Relaxed point defects in SiGe (R-3m)

Each is one defect in a periodic cell, named by the atoms that it adds and removes. Nearby atoms may have rearranged, and its site needn't be the most stable one. Unless it was free, the lattice is the bulk crystal's, which may come from another functional.

One Ge vacancy (Ge27Si28, charge +2), loosely relaxed in r2SCAN:
55
Lattice="-9.8161 3.4004 0 -1.9632 10.2012 0 -1.9632 -1.1335 -12.8295" pbc="T T T"
Si -7.858 2.275 -11.668
Si -5.889 5.657 -11.685
Si -11.785 9.069 -11.663
Si -7.857 9.059 -11.676
Si -3.925 9.065 -11.657
Si -3.91 2.265 -11.64
Si -9.775 5.688 -11.599
Si -3.932 -0.029 -10.932
Si -9.801 3.413 -10.907
Si -5.872 3.388 -10.924
Si -11.754 6.809 -10.911
Si -3.945 6.797 -10.94
Si -9.817 10.199 -10.944
Si -7.763 6.836 -10.845
Ge -9.917 10.157 -8.55
Ge -5.836 3.345 -8.524
Ge -9.788 3.454 -8.507
Ge -11.696 6.813 -8.52
Ge -4.112 6.775 -8.532
Ge -6.016 10.13 -8.53
Ge -7.322 7.035 -8.417
Ge -11.938 11.347 -7.652
Ge -6.01 1.075 -7.611
Ge -2.041 1.087 -7.648
Ge -3.919 4.534 -7.62
Ge -7.759 4.598 -7.642
Ge -9.683 7.921 -7.637
Ge -1.992 1.144 -5.207
Ge -7.891 4.515 -5.21
Ge -3.929 4.514 -5.189
Ge -9.85 7.917 -5.206
Ge -11.796 11.299 -5.217
Ge -7.879 11.346 -5.182
Ge -5.932 7.923 -4.954
Ge -5.904 5.597 -4.354
Ge -3.886 9.085 -4.368
Ge -7.878 2.253 -4.344
Ge -3.932 2.256 -4.331
Ge -9.82 5.664 -4.328
Ge -1.973 5.654 -4.33
Ge -7.922 9.086 -4.331
Si -3.933 2.264 -1.933
Si -9.814 5.667 -1.915
Si -5.899 5.675 -1.919
Si -1.966 5.651 -1.93
Si -7.864 9.064 -1.904
Si -3.952 9.057 -1.93
Si -9.835 12.466 -1.939
Si -9.815 3.4 -1.195
Si -5.893 3.393 -1.206
Si -1.954 3.384 -1.18
Si -7.832 6.809 -1.159
Si -3.919 6.791 -1.215
Si -9.83 10.205 -1.192
Si -5.895 10.2 -1.205

One Ge vacancy (Ge27Si28, charge -2), loosely relaxed in r2SCAN:
55
Lattice="-9.8161 3.4004 0 -1.9632 10.2012 0 -1.9632 -1.1335 -12.8295" pbc="T T T"
Si -5.898 5.651 -11.66
Si -3.932 9.059 -11.688
Si -3.924 2.227 -11.621
Si -7.856 2.257 -11.641
Si -9.807 5.664 -11.623
Si -7.846 9.035 -11.631
Si -11.81 9.076 -11.629
Si -9.819 3.393 -10.883
Si -5.872 3.378 -10.879
Si -11.776 6.802 -10.883
Si -3.958 6.821 -10.872
Si -9.813 10.185 -10.888
Si -3.905 -0.053 -10.833
Si -7.831 6.774 -10.822
Ge -5.835 3.299 -8.458
Ge -9.815 3.448 -8.465
Ge -11.776 6.88 -8.47
Ge -4.403 7.142 -8.466
Ge -9.864 10.163 -8.471
Ge -7.39 6.905 -8.391
Ge -5.746 9.726 -8.393
Ge -2.047 1.143 -7.659
Ge -7.808 4.555 -7.662
Ge -3.995 4.723 -7.658
Ge -9.667 7.864 -7.652
Ge -11.934 11.343 -7.663
Ge -5.811 0.948 -7.634
Ge -5.927 7.962 -5.612
Ge -1.962 1.132 -5.2
Ge -7.824 4.54 -5.202
Ge -3.964 4.571 -5.201
Ge -9.785 7.951 -5.195
Ge -7.86 11.291 -5.182
Ge -11.822 11.359 -5.204
Ge -7.853 2.262 -4.357
Ge -3.925 2.282 -4.36
Ge -9.8 5.673 -4.354
Ge -1.954 5.673 -4.364
Ge -5.894 5.789 -4.371
Ge -4.026 9.036 -4.377
Ge -7.756 9.015 -4.333
Si -5.906 5.682 -1.953
Si -3.946 9.068 -1.963
Si -3.938 2.269 -1.939
Si -9.817 5.672 -1.946
Si -1.969 5.659 -1.943
Si -7.863 9.067 -1.926
Si -9.823 12.466 -1.946
Si -9.817 3.404 -1.21
Si -5.891 3.413 -1.183
Si -1.958 3.39 -1.168
Si -7.85 6.807 -1.154
Si -3.927 6.798 -1.188
Si -9.821 10.205 -1.17
Si -5.89 10.201 -1.164

One Ge vacancy (Ge27Si28, charge -4), loosely relaxed in r2SCAN:
55
Lattice="-9.8161 3.4004 0 -1.9632 10.2012 0 -1.9632 -1.1335 -12.8295" pbc="T T T"
Si -7.821 2.236 -11.686
Si -3.893 2.242 -11.678
Si -9.781 5.632 -11.676
Si -5.854 5.645 -11.677
Si -11.74 9.05 -11.69
Si -7.826 9.044 -11.688
Si -3.895 9.039 -11.68
Si -3.892 -0.031 -10.894
Si -9.776 3.37 -10.891
Si -5.853 3.382 -10.896
Si -11.737 6.781 -10.901
Si -7.812 6.779 -10.901
Si -3.881 6.779 -10.886
Si -9.774 10.182 -10.881
Ge -9.808 3.27 -8.468
Ge -5.877 3.37 -8.475
Ge -11.753 6.777 -8.483
Ge -7.838 6.779 -8.487
Ge -3.817 6.821 -8.461
Ge -9.903 10.247 -8.462
Ge -5.866 10.172 -8.478
Ge -5.876 1.088 -7.619
Ge -1.908 1.105 -7.62
Ge -7.858 4.5 -7.631
Ge -3.895 4.527 -7.623
Ge -5.839 7.887 -7.626
Ge -9.776 7.956 -7.631
Ge -11.764 11.324 -7.188
Ge -7.844 4.418 -5.157
Ge -3.797 4.549 -5.15
Ge -9.881 7.999 -5.162
Ge -5.726 7.96 -5.153
Ge -1.921 0.963 -5.142
Ge -7.935 11.385 -5.146
Ge -1.956 6.097 -4.486
Ge -3.359 8.748 -4.535
Ge -10.183 12.265 -4.476
Ge -3.879 2.229 -4.4
Ge -5.848 5.632 -4.416
Ge -9.787 5.682 -4.408
Ge -7.787 9.045 -4.417
Si -3.867 9.032 -2.088
Si -3.892 2.238 -1.979
Si -9.785 5.647 -1.985
Si -5.841 5.645 -1.987
Si -1.928 5.65 -2.039
Si -7.817 9.057 -1.993
Si -9.788 12.45 -2.033
Si -9.783 3.368 -1.214
Si -5.862 3.371 -1.222
Si -1.918 3.405 -1.217
Si -7.806 6.786 -1.218
Si -3.866 6.795 -1.214
Si -9.785 10.19 -1.224
Si -5.809 10.159 -1.231

One Ge vacancy (Ge27Si28, charge +1, atomic moments summing to 0.5 μB), loosely relaxed in r2SCAN:
55
Lattice="-9.8161 3.4004 0 -1.9632 10.2012 0 -1.9632 -1.1335 -12.8295" pbc="T T T"
Si -7.851 2.269 -11.652
Si -5.882 5.665 -11.685
Si -11.78 9.07 -11.654
Si -7.85 9.063 -11.673
Si -3.928 9.067 -11.655
Si -3.913 2.267 -11.639
Si -9.777 5.684 -11.598
Si -3.928 -0.023 -10.914
Si -9.799 3.411 -10.895
Si -5.871 3.399 -10.906
Si -11.753 6.807 -10.903
Si -3.934 6.799 -10.928
Si -9.811 10.196 -10.92
Si -7.764 6.838 -10.847
Ge -5.831 3.347 -8.502
Ge -9.791 3.47 -8.486
Ge -11.713 6.803 -8.509
Ge -4.173 6.814 -8.519
Ge -6.019 10.017 -8.497
Ge -9.921 10.161 -8.522
Ge -7.308 7.048 -8.41
Ge -5.997 1.072 -7.598
Ge -2.064 1.07 -7.632
Ge -7.757 4.603 -7.617
Ge -3.92 4.553 -7.607
Ge -9.695 7.917 -7.616
Ge -11.944 11.358 -7.64
Ge -5.944 7.921 -5.353
Ge -1.98 1.118 -5.189
Ge -7.855 4.522 -5.186
Ge -3.954 4.524 -5.176
Ge -9.824 7.94 -5.182
Ge -11.822 11.317 -5.201
Ge -7.883 11.318 -5.168
Ge -5.902 5.682 -4.353
Ge -3.963 9.049 -4.368
Ge -7.881 2.246 -4.343
Ge -3.934 2.255 -4.337
Ge -9.811 5.669 -4.338
Ge -1.978 5.655 -4.342
Ge -7.843 9.043 -4.337
Si -3.936 2.265 -1.934
Si -9.808 5.666 -1.918
Si -5.895 5.672 -1.938
Si -1.964 5.658 -1.937
Si -7.856 9.066 -1.927
Si -3.952 9.056 -1.943
Si -9.832 12.464 -1.936
Si -9.817 3.399 -1.196
Si -5.892 3.401 -1.191
Si -1.951 3.387 -1.184
Si -7.821 6.814 -1.161
Si -3.922 6.792 -1.208
Si -9.817 10.197 -1.188
Si -5.892 10.201 -1.198

One Ge vacancy (Ge27Si28, charge -1, atomic moments summing to 0.5 μB), loosely relaxed in r2SCAN:
55
Lattice="-9.8161 3.4004 0 -1.9632 10.2012 0 -1.9632 -1.1335 -12.8295" pbc="T T T"
Si -3.925 9.071 -11.707
Si -7.843 2.263 -11.633
Si -3.915 2.259 -11.637
Si -9.788 5.684 -11.598
Si -5.886 5.676 -11.643
Si -11.786 9.086 -11.628
Si -7.824 9.051 -11.635
Si -3.887 -0.016 -10.877
Si -9.806 3.407 -10.889
Si -5.864 3.397 -10.879
Si -11.767 6.819 -10.888
Si -3.932 6.836 -10.891
Si -9.791 10.19 -10.89
Si -7.796 6.813 -10.784
Ge -5.815 3.304 -8.462
Ge -9.8 3.47 -8.475
Ge -11.801 6.889 -8.485
Ge -4.279 7.156 -8.489
Ge -5.724 9.772 -8.465
Ge -9.835 10.158 -8.481
Ge -7.465 6.907 -8.301
Ge -2.033 1.152 -7.667
Ge -11.868 11.366 -7.668
Ge -5.794 0.948 -7.646
Ge -7.785 4.536 -7.635
Ge -3.999 4.734 -7.65
Ge -9.724 7.873 -7.637
Ge -6.004 7.88 -5.529
Ge -1.98 1.117 -5.212
Ge -7.854 4.506 -5.188
Ge -3.988 4.554 -5.198
Ge -9.832 7.949 -5.191
Ge -11.826 11.337 -5.217
Ge -7.867 11.276 -5.195
Ge -7.862 2.234 -4.355
Ge -3.935 2.264 -4.364
Ge -9.814 5.669 -4.354
Ge -1.991 5.664 -4.355
Ge -4.031 9.017 -4.427
Ge -5.922 5.727 -4.34
Ge -7.812 9.008 -4.331
Si -3.962 9.054 -1.986
Si -3.938 2.266 -1.944
Si -9.819 5.67 -1.944
Si -5.907 5.667 -1.929
Si -1.978 5.668 -1.939
Si -7.866 9.063 -1.923
Si -9.822 12.454 -1.949
Si -9.819 3.397 -1.233
Si -5.892 3.399 -1.172
Si -1.96 3.397 -1.18
Si -3.935 6.799 -1.18
Si -9.822 10.2 -1.166
Si -5.891 10.195 -1.176
Si -7.843 6.809 -1.144

One Ge vacancy (Ge27Si28, charge -3, atomic moments summing to 0.6 μB), loosely relaxed in r2SCAN:
55
Lattice="-9.8161 3.4004 0 -1.9632 10.2012 0 -1.9632 -1.1335 -12.8295" pbc="T T T"
Si -7.822 2.238 -11.69
Si -3.896 2.248 -11.678
Si -9.78 5.633 -11.672
Si -5.856 5.642 -11.656
Si -11.743 9.047 -11.686
Si -7.82 9.044 -11.685
Si -3.892 9.044 -11.671
Si -3.887 -0.022 -10.902
Si -9.771 3.368 -10.892
Si -5.854 3.376 -10.897
Si -11.734 6.778 -10.905
Si -7.811 6.781 -10.9
Si -3.877 6.778 -10.887
Si -9.774 10.181 -10.901
Ge -9.795 3.264 -8.475
Ge -5.873 3.372 -8.483
Ge -11.751 6.771 -8.486
Ge -7.831 6.781 -8.488
Ge -3.804 6.815 -8.469
Ge -9.889 10.241 -8.485
Ge -5.866 10.171 -8.485
Ge -9.777 7.957 -7.65
Ge -5.877 1.091 -7.636
Ge -1.901 1.09 -7.638
Ge -7.853 4.502 -7.64
Ge -3.893 4.521 -7.635
Ge -5.825 7.886 -7.641
Ge -11.739 11.308 -7.213
Ge -1.887 0.944 -5.172
Ge -7.855 4.451 -5.173
Ge -3.798 4.522 -5.168
Ge -5.716 7.925 -5.175
Ge -9.866 8.048 -5.188
Ge -7.95 11.385 -5.171
Ge -2.004 6.099 -4.462
Ge -3.389 8.725 -4.471
Ge -10.214 12.296 -4.47
Ge -3.881 2.192 -4.389
Ge -5.849 5.608 -4.4
Ge -9.81 5.714 -4.4
Ge -7.773 9.064 -4.398
Si -3.891 2.238 -1.972
Si -5.845 5.647 -1.976
Si -9.79 5.653 -1.978
Si -1.936 5.668 -2.022
Si -3.862 9.026 -2.036
Si -7.82 9.057 -1.977
Si -9.792 12.459 -2.033
Si -9.774 3.377 -1.202
Si -5.86 3.374 -1.224
Si -1.923 3.405 -1.221
Si -7.809 6.785 -1.213
Si -3.874 6.789 -1.186
Si -9.785 10.2 -1.219
Si -5.816 10.162 -1.229

One Si vacancy (Ge28Si27, charge +2), loosely relaxed in r2SCAN:
55
Lattice="-9.8161 3.4004 0 -1.9632 10.2012 0 -1.9632 -1.1335 -12.8295" pbc="T T T"
Si -7.866 2.267 -11.701
Si -3.928 2.272 -11.695
Si -9.811 5.674 -11.681
Si -5.894 5.688 -11.701
Si -11.774 9.056 -11.694
Si -7.854 9.072 -11.668
Si -3.948 9.062 -11.689
Si -3.925 0.011 -10.957
Si -9.808 3.409 -10.963
Si -5.89 3.403 -10.968
Si -3.912 6.793 -10.977
Si -11.765 6.787 -10.93
Si -7.828 6.815 -10.925
Si -9.824 10.208 -10.944
Ge -9.831 3.403 -8.553
Ge -5.894 3.416 -8.557
Ge -3.93 6.803 -8.576
Ge -5.893 10.198 -8.555
Ge -11.773 6.805 -8.509
Ge -7.831 6.817 -8.492
Ge -9.826 10.209 -8.539
Ge -5.891 1.136 -7.718
Ge -1.967 1.104 -7.667
Ge -7.845 4.542 -7.687
Ge -3.917 4.539 -7.695
Ge -9.798 7.946 -7.682
Ge -11.8 11.342 -7.707
Ge -5.818 7.966 -7.637
Ge -3.862 4.474 -5.261
Ge -9.759 7.94 -5.262
Ge -7.945 11.305 -5.288
Ge -11.986 11.351 -5.256
Ge -2.075 0.928 -5.203
Ge -7.832 4.595 -5.248
Ge -5.472 8.111 -5.177
Ge -4.027 2.209 -4.353
Ge -7.997 2.292 -4.391
Ge -9.9 5.612 -4.384
Ge -5.798 5.698 -4.38
Ge -1.963 5.685 -4.364
Ge -7.75 9.06 -4.385
Si -3.95 2.287 -1.963
Si -5.919 5.646 -1.989
Si -1.955 5.64 -1.972
Si -9.814 5.686 -1.984
Si -7.866 9.071 -1.988
Si -9.819 12.442 -1.993
Ge -3.935 9.07 -1.821
Si -3.932 6.715 -1.26
Si -9.741 3.442 -1.242
Si -5.905 3.394 -1.231
Si -1.957 3.386 -1.223
Si -7.842 6.818 -1.225
Si -9.82 10.186 -1.227
Si -5.952 10.24 -1.217

One Si vacancy (Ge28Si27, charge -2), loosely relaxed in r2SCAN:
55
Lattice="-9.8161 3.4004 0 -1.9632 10.2012 0 -1.9632 -1.1335 -12.8295" pbc="T T T"
Si -7.853 2.263 -11.712
Si -3.932 2.266 -11.7
Si -9.812 5.667 -11.709
Si -5.9 5.668 -11.714
Si -11.78 9.059 -11.706
Si -7.86 9.069 -11.684
Si -3.933 9.07 -11.727
Si -9.809 3.4 -10.968
Si -3.923 6.796 -10.958
Si -3.917 -0.004 -10.928
Si -5.886 3.406 -10.935
Si -11.768 6.789 -10.933
Si -7.843 6.803 -10.928
Si -9.817 10.205 -10.928
Ge -9.832 3.387 -8.573
Ge -3.934 6.798 -8.554
Ge -5.895 3.386 -8.519
Ge -11.781 6.763 -8.508
Ge -7.842 6.793 -8.52
Ge -9.849 10.219 -8.515
Ge -5.869 10.154 -8.513
Ge -5.872 1.109 -7.675
Ge -7.862 4.519 -7.67
Ge -3.908 4.522 -7.669
Ge -9.809 7.939 -7.679
Ge -1.94 1.087 -7.596
Ge -5.87 7.896 -7.583
Ge -11.809 11.353 -7.624
Ge -3.865 4.436 -5.209
Ge -7.848 4.583 -5.211
Ge -9.81 8.03 -5.228
Ge -2.506 8.306 -5.184
Ge -7.905 11.303 -5.22
Ge -1.806 0.677 -5.114
Ge -5.412 8.026 -5.117
Ge -3.848 2.088 -4.383
Ge -8.022 2.275 -4.414
Ge -9.885 5.697 -4.403
Ge -5.84 5.682 -4.404
Ge -2.033 5.868 -4.408
Ge -7.697 9.007 -4.403
Ge -3.964 9.1 -2.324
Si -3.929 2.247 -1.971
Si -9.808 5.682 -1.986
Si -5.879 5.668 -1.987
Si -1.996 5.696 -1.989
Si -7.841 9.089 -1.986
Si -9.844 12.489 -1.994
Si -9.854 3.405 -1.255
Si -5.889 3.4 -1.248
Si -1.957 3.413 -1.244
Si -7.84 6.821 -1.24
Si -3.936 6.855 -1.245
Si -9.818 10.211 -1.249
Si -5.861 10.193 -1.208

One Si vacancy (Ge28Si27, charge -4), loosely relaxed in r2SCAN:
55
Lattice="-9.8161 3.4004 0 -1.9632 10.2012 0 -1.9632 -1.1335 -12.8295" pbc="T T T"
Si -7.853 2.264 -11.713
Si -3.928 2.26 -11.711
Si -9.812 5.66 -11.714
Si -5.886 5.661 -11.723
Si -11.775 9.069 -11.721
Si -7.853 9.065 -11.739
Si -3.921 9.066 -11.73
Si -3.918 -0.009 -10.938
Si -9.808 3.396 -10.928
Si -5.882 3.404 -10.928
Si -11.769 6.799 -10.94
Si -7.838 6.804 -10.942
Si -3.915 6.802 -10.937
Si -9.799 10.196 -10.933
Ge -9.861 3.377 -8.515
Ge -5.9 3.392 -8.511
Ge -11.791 6.77 -8.525
Ge -7.844 6.803 -8.526
Ge -3.928 6.831 -8.524
Ge -9.866 10.223 -8.515
Ge -5.878 10.179 -8.527
Ge -5.879 1.11 -7.659
Ge -7.871 4.526 -7.656
Ge -3.913 4.548 -7.663
Ge -9.813 7.937 -7.672
Ge -1.971 1.126 -7.562
Ge -5.883 7.93 -7.576
Ge -11.79 11.344 -7.519
Ge -3.912 4.51 -5.189
Ge -7.857 4.555 -5.181
Ge -9.83 7.932 -5.201
Ge -7.889 11.331 -5.186
Ge -1.975 0.624 -5.067
Ge -5.47 8.16 -5.088
Ge -2.472 8.223 -5.015
Ge -7.962 2.227 -4.433
Ge -3.836 2.189 -4.428
Ge -9.918 5.608 -4.441
Ge -5.858 5.779 -4.439
Ge -1.952 5.807 -4.434
Ge -7.739 8.994 -4.443
Ge -3.897 9.063 -2.396
Si -3.931 2.252 -2.005
Si -9.801 5.667 -2.015
Si -5.876 5.679 -2.012
Si -1.974 5.66 -2.01
Si -7.84 9.092 -2.017
Si -9.816 12.487 -2.009
Si -9.827 3.398 -1.261
Si -7.838 6.823 -1.253
Si -3.913 6.834 -1.258
Si -9.812 10.209 -1.257
Si -5.83 10.182 -1.268
Si -5.876 3.412 -1.249
Si -1.95 3.397 -1.247

One Si vacancy (Ge28Si27, charge -1, atomic moments summing to 0.5 μB), loosely relaxed in r2SCAN:
55
Lattice="-9.8161 3.4004 0 -1.9632 10.2012 0 -1.9632 -1.1335 -12.8295" pbc="T T T"
Si -3.96 9.051 -11.751
Si -7.858 2.255 -11.712
Si -3.937 2.261 -11.7
Si -9.816 5.667 -11.697
Si -5.907 5.667 -11.695
Si -11.79 9.058 -11.695
Si -7.868 9.059 -11.68
Si -9.822 3.392 -10.997
Si -3.925 -0.011 -10.941
Si -5.891 3.399 -10.94
Si -11.775 6.787 -10.935
Si -7.84 6.806 -10.905
Si -3.93 6.796 -10.95
Si -9.825 10.203 -10.93
Ge -9.829 3.41 -8.6
Ge -5.885 3.402 -8.527
Ge -11.775 6.793 -8.518
Ge -7.817 6.827 -8.482
Ge -3.933 6.819 -8.534
Ge -9.833 10.23 -8.517
Ge -5.865 10.171 -8.521
Ge -5.865 1.124 -7.687
Ge -7.85 4.539 -7.685
Ge -3.904 4.539 -7.672
Ge -9.805 7.956 -7.681
Ge -11.794 11.379 -7.655
Ge -1.934 1.116 -7.636
Ge -5.828 7.947 -7.524
Ge -1.792 0.68 -5.181
Ge -3.859 4.445 -5.217
Ge -7.833 4.613 -5.233
Ge -9.83 8.03 -5.24
Ge -7.872 11.297 -5.241
Ge -12.155 11.716 -5.208
Ge -5.43 8.079 -4.993
Ge -3.826 2.085 -4.398
Ge -7.938 2.309 -4.414
Ge -9.886 5.694 -4.417
Ge -5.827 5.689 -4.383
Ge -2.033 5.874 -4.406
Ge -7.745 9.006 -4.389
Ge -4.024 9.022 -2.227
Si -3.937 2.231 -1.986
Si -5.909 5.63 -1.976
Si -9.829 5.672 -2.002
Si -2.001 5.671 -1.991
Si -7.887 9.068 -1.981
Si -9.844 12.465 -2.001
Si -9.855 3.389 -1.305
Si -5.896 3.372 -1.243
Si -1.973 3.392 -1.243
Si -7.856 6.801 -1.229
Si -3.955 6.779 -1.231
Si -9.845 10.199 -1.236
Si -5.918 10.183 -1.214

One Si vacancy (Ge28Si27, charge -3, atomic moments summing to 0.6 μB), loosely relaxed in r2SCAN:
55
Lattice="-9.8161 3.4004 0 -1.9632 10.2012 0 -1.9632 -1.1335 -12.8295" pbc="T T T"
Si -7.852 2.26 -11.712
Si -3.931 2.261 -11.704
Si -9.809 5.66 -11.712
Si -5.892 5.66 -11.715
Si -11.777 9.061 -11.716
Si -7.855 9.064 -11.715
Si -3.926 9.066 -11.727
Si -3.917 -0.009 -10.932
Si -9.807 3.396 -10.948
Si -5.884 3.402 -10.928
Si -11.767 6.792 -10.94
Si -7.84 6.802 -10.935
Si -3.917 6.797 -10.947
Si -9.808 10.198 -10.931
Ge -9.844 3.382 -8.545
Ge -5.897 3.388 -8.513
Ge -11.784 6.773 -8.522
Ge -7.844 6.8 -8.524
Ge -3.928 6.817 -8.539
Ge -9.862 10.224 -8.514
Ge -5.875 10.166 -8.52
Ge -5.877 1.108 -7.666
Ge -7.866 4.525 -7.664
Ge -3.91 4.537 -7.67
Ge -9.81 7.942 -7.674
Ge -1.953 1.113 -7.594
Ge -5.877 7.912 -7.582
Ge -11.801 11.353 -7.558
Ge -3.893 4.471 -5.203
Ge -7.855 4.574 -5.197
Ge -9.826 7.993 -5.212
Ge -7.901 11.318 -5.203
Ge -1.886 0.676 -5.113
Ge -5.44 8.091 -5.106
Ge -2.51 8.284 -5.076
Ge -3.846 2.139 -4.407
Ge -7.995 2.257 -4.421
Ge -9.903 5.664 -4.424
Ge -5.85 5.73 -4.422
Ge -2.007 5.84 -4.417
Ge -7.719 9.001 -4.426
Ge -3.921 9.07 -2.353
Si -3.926 2.244 -1.988
Si -9.804 5.672 -2.002
Si -5.875 5.669 -1.999
Si -1.985 5.672 -1.996
Si -7.84 9.085 -2.004
Si -9.826 12.485 -2
Si -9.836 3.4 -1.255
Si -9.814 10.206 -1.255
Si -5.879 3.401 -1.248
Si -1.952 3.4 -1.244
Si -7.838 6.817 -1.248
Si -3.923 6.839 -1.245
Si -5.842 10.18 -1.243

One interstitial Ge atom (Ge29Si28, charge +2), relaxed in r2SCAN:
57
Lattice="-9.8161 3.4004 0 -1.9632 10.2012 0 -1.9632 -1.1335 -12.8295" pbc="T T T"
Si -7.845 2.253 -11.674
Si -3.917 2.366 -11.706
Si -9.89 5.598 -11.685
Si -5.907 5.619 -11.696
Si -11.707 9.032 -11.69
Si -7.867 9.089 -11.701
Si -3.886 9.083 -11.685
Si -3.902 0.115 -10.956
Si -9.787 3.38 -10.897
Si -5.903 3.389 -10.901
Si -7.933 6.749 -10.943
Si -3.837 6.738 -10.942
Si -11.771 6.808 -10.896
Si -9.791 10.213 -10.903
Ge -5.893 7.948 -9.995
Ge -9.821 3.402 -8.503
Ge -5.9 3.39 -8.507
Ge -11.795 6.808 -8.501
Ge -3.881 6.764 -8.46
Ge -9.834 10.199 -8.511
Ge -5.901 10.266 -8.457
Ge -7.927 6.765 -8.446
Ge -5.928 1.143 -7.625
Ge -1.925 1.152 -7.631
Ge -7.841 4.496 -7.624
Ge -3.936 4.496 -7.626
Ge -9.848 7.961 -7.621
Ge -11.755 11.357 -7.627
Ge -5.886 7.933 -7.446
Ge -1.976 1.14 -5.193
Ge -7.875 4.532 -5.186
Ge -3.938 4.533 -5.188
Ge -9.835 7.939 -5.185
Ge -11.783 11.329 -5.189
Ge -7.863 11.345 -5.184
Ge -5.897 7.93 -5.008
Ge -3.921 2.27 -4.351
Ge -9.819 5.675 -4.354
Ge -1.967 5.671 -4.352
Ge -7.852 2.271 -4.341
Ge -5.892 5.626 -4.317
Ge -7.882 9.091 -4.324
Ge -3.886 9.09 -4.328
Si -3.931 2.272 -1.95
Si -9.827 5.67 -1.958
Si -1.968 5.67 -1.952
Si -5.902 5.652 -1.923
Si -7.865 9.067 -1.927
Si -3.922 9.071 -1.934
Si -9.815 12.465 -1.94
Si -9.808 3.407 -1.21
Si -5.884 3.391 -1.192
Si -1.959 3.411 -1.224
Si -7.857 6.795 -1.208
Si -3.927 6.801 -1.221
Si -9.819 10.205 -1.208
Si -5.881 10.206 -1.223

One interstitial Ge atom (Ge29Si28, charge -2), loosely relaxed in r2SCAN:
57
Lattice="-9.8161 3.4004 0 -1.9632 10.2012 0 -1.9632 -1.1335 -12.8295" pbc="T T T"
Ge -6.755 8.037 -11.962
Si -7.959 10.233 -12.028
Si -3.822 2.221 -11.637
Si -7.884 2.323 -11.62
Si -5.836 5.418 -11.579
Si -9.852 5.626 -11.632
Si -3.922 8.996 -11.636
Si -11.781 9.063 -11.628
Si -3.86 -0.024 -10.9
Si -5.805 3.219 -10.874
Si -9.846 3.408 -10.92
Si -3.966 6.74 -10.917
Si -11.743 6.84 -10.907
Si -9.925 10.298 -10.871
Si -7.828 6.388 -10.756
Ge -5.883 3.348 -8.476
Ge -9.814 3.375 -8.508
Ge -11.769 6.778 -8.507
Ge -3.916 6.784 -8.525
Ge -9.806 10.16 -8.482
Ge -5.909 10.15 -8.502
Ge -7.858 6.702 -8.408
Ge -1.956 1.107 -7.653
Ge -3.905 4.531 -7.677
Ge -5.873 1.091 -7.608
Ge -7.84 4.455 -7.564
Ge -9.8 7.898 -7.613
Ge -5.872 7.889 -7.634
Ge -11.757 11.31 -7.641
Ge -1.958 1.12 -5.203
Ge -3.906 4.578 -5.246
Ge -9.784 7.927 -5.162
Ge -5.849 7.949 -5.178
Ge -11.766 11.339 -5.194
Ge -7.818 11.337 -5.163
Ge -7.828 4.5 -5.127
Ge -3.878 2.346 -4.389
Ge -7.816 2.237 -4.291
Ge -9.794 5.647 -4.311
Ge -5.849 5.68 -4.32
Ge -1.927 5.672 -4.323
Ge -7.802 9.072 -4.296
Ge -3.872 9.076 -4.28
Si -3.894 2.332 -1.999
Si -9.793 5.648 -1.904
Si -5.867 5.667 -1.906
Si -1.953 5.656 -1.905
Si -7.848 9.066 -1.879
Si -9.796 12.457 -1.894
Si -3.937 9.05 -1.821
Si -5.894 10.287 -1.274
Si -9.796 3.386 -1.163
Si -5.86 3.408 -1.16
Si -1.934 3.394 -1.177
Si -7.822 6.804 -1.157
Si -9.806 10.203 -1.156
Si -3.916 6.775 -1.113

One interstitial Ge atom (Ge29Si28, charge -4), loosely relaxed in r2SCAN:
57
Lattice="-9.8161 3.4004 0 -1.9632 10.2012 0 -1.9632 -1.1335 -12.8295" pbc="T T T"
Si -11.796 3.426 -12.569
Si -3.893 6.695 -11.752
Si -5.979 5.614 -11.69
Si -11.69 8.947 -11.7
Si -7.916 2.256 -11.583
Si -3.997 2.342 -11.592
Si -9.751 5.672 -11.577
Si -7.799 9.111 -11.593
Si -3.828 0.041 -11.013
Si -9.94 3.328 -10.948
Si -5.961 3.425 -10.866
Si -11.768 6.748 -10.896
Si -7.815 6.866 -10.863
Si -9.819 10.2 -10.872
Ge -3.962 8.465 -10.242
Ge -9.818 3.423 -8.499
Ge -5.916 3.45 -8.452
Ge -11.786 6.819 -8.473
Ge -5.883 10.238 -8.541
Ge -9.825 10.261 -8.455
Ge -3.898 6.846 -8.384
Ge -7.798 6.863 -8.447
Ge -5.854 1.177 -7.61
Ge -1.948 1.154 -7.595
Ge -7.87 4.597 -7.593
Ge -3.931 4.56 -7.595
Ge -9.794 7.983 -7.636
Ge -5.849 7.997 -7.531
Ge -11.757 11.38 -7.517
Ge -9.814 7.956 -5.183
Ge -7.871 11.367 -5.153
Ge -1.965 1.167 -5.134
Ge -3.942 4.52 -5.142
Ge -7.902 4.579 -5.141
Ge -5.903 7.945 -5.118
Ge -11.752 11.372 -5.096
Ge -5.908 5.654 -4.29
Ge -1.956 5.681 -4.291
Ge -7.841 9.095 -4.303
Ge -3.914 9.088 -4.266
Ge -7.834 2.316 -4.234
Ge -3.933 2.267 -4.248
Ge -9.827 5.73 -4.208
Si -5.977 5.559 -1.909
Si -2.006 5.706 -1.887
Si -7.758 9.022 -1.922
Si -3.972 8.977 -1.873
Si -9.746 12.308 -1.852
Si -3.911 2.282 -1.843
Si -9.843 5.798 -1.751
Si -4.064 6.705 -1.213
Si -9.71 10.04 -1.213
Si -5.912 3.339 -1.101
Si -1.986 3.501 -1.125
Si -7.83 6.817 -1.119
Si -5.857 10.226 -1.122
Si -1.937 9.297 -0.754
